Relaxed crystal structures

Ni2MnO3 (P-3m1), relaxed in r2SCAN:
{"group": "P-3m1", "cell": {"a": 3.007, "c": 7.295}, "sites": [["Mn", "1a", 0, 0, 0], ["Ni", "2d", "1/3", "2/3", 0.6615], ["O", "2d", "1/3", "2/3", 0.176], ["O", "1b", 0, 0, 0.5]]}

Ni2MnS3 (P-3m1), relaxed in r2SCAN:
{"group": "P-3m1", "cell": {"a": 3.491, "c": 8.517}, "sites": [["Mn", "1a", 0, 0, 0], ["Ni", "2d", "1/3", "2/3", 0.6616], ["S", "2d", "1/3", "2/3", 0.1799], ["S", "1b", 0, 0, 0.5]]}

Ni2MnS3 (P63/mmc), relaxed in r2SCAN:
{"group": "P6_3/mmc", "cell": {"a": 3.505, "c": 16.903}, "sites": [["Mn", "2a", 0, 0, 0], ["Ni", "4f", "1/3", "2/3", 0.6704], ["S", "4f", "1/3", "2/3", 0.0903], ["S", "2b", 0, 0, 0.25]]}

Ni2MnS3 (R-3c), relaxed in r2SCAN:
{"group": "R-3c", "cell": {"a": 6.043, "c": 17.056}, "sites": [["Mn", "6b", 0, 0, 0], ["Ni", "12c", 0, 0, 0.3348], ["S", "18e", 0.3215, 0, 0.25]]}

Ni2MnS3 (Imm2), relaxed in r2SCAN:
{"group": "Imm2", "cell": {"a": 10.838, "b": 3.834, "c": 5.148}, "sites": [["Mn", "2a", 0, 0, 0], ["Ni", "4c", 0.3288, 0, 0.013], ["S", "2b", 0, 0.5, 0.2664], ["S", "4c", 0.1715, 0, 0.7353]]}

Ni2MnS3 (R3m), relaxed in r2SCAN:
{"group": "R3m", "cell": {"a": 3.504, "c": 25.32}, "sites": [["Mn", "3a", 0, 0, 0], ["Ni", "3a", 0, 0, 0.1133], ["Ni", "3a", 0, 0, 0.2195], ["S", "3a", 0, 0, 0.3939], ["S", "3a", 0, 0, 0.8331], ["S", "3a", 0, 0, 0.6063]]}

Ni8Mn4OS11 (P63mc), relaxed in r2SCAN:
{"group": "P6_3mc", "cell": {"a": 6.941, "c": 16.818}, "sites": [["Mn", "2a", 0, 0, 0], ["Mn", "6c", 0.4867, 0.5133, 0.0052], ["Ni", "2a", 0, 0, 0.1703], ["Ni", "6c", 0.5037, 0.4963, 0.1735], ["Ni", "2a", 0, 0, 0.3273], ["Ni", "6c", 0.4969, 0.5031, 0.3337], ["O", "2b", "1/3", "2/3", 0.0606], ["S", "6c", 0.8337, 0.1663, 0.0929], ["S", "2b", "1/3", "2/3", 0.7514], ["S", "6c", 0.1705, 0.8295, 0.2485], ["S", "2b", "1/3", "2/3", 0.4153], ["S", "6c", 0.8351, 0.1649, 0.4079]]}

Ni2MnSeS2 (P63/mmc), relaxed in r2SCAN:
{"group": "P6_3/mmc", "cell": {"a": 3.573, "c": 17.075}, "sites": [["Mn", "2a", 0, 0, 0], ["Ni", "4f", "1/3", "2/3", 0.6653], ["S", "4f", "1/3", "2/3", 0.0883], ["Se", "2b", 0, 0, 0.25]]}

Ni2MnS3 (P63/mmc), relaxed in r2SCAN:
{"group": "P6_3/mmc", "cell": {"a": 3.516, "c": 33.662}, "sites": [["Mn", "4f", "1/3", "2/3", 0.0455], ["Ni", "4e", 0, 0, 0.1308], ["Ni", "4e", 0, 0, 0.2104], ["S", "2a", 0, 0, 0], ["S", "4f", "1/3", "2/3", 0.5908], ["S", "4f", "1/3", "2/3", 0.1708], ["S", "2d", "1/3", "2/3", 0.75]]}
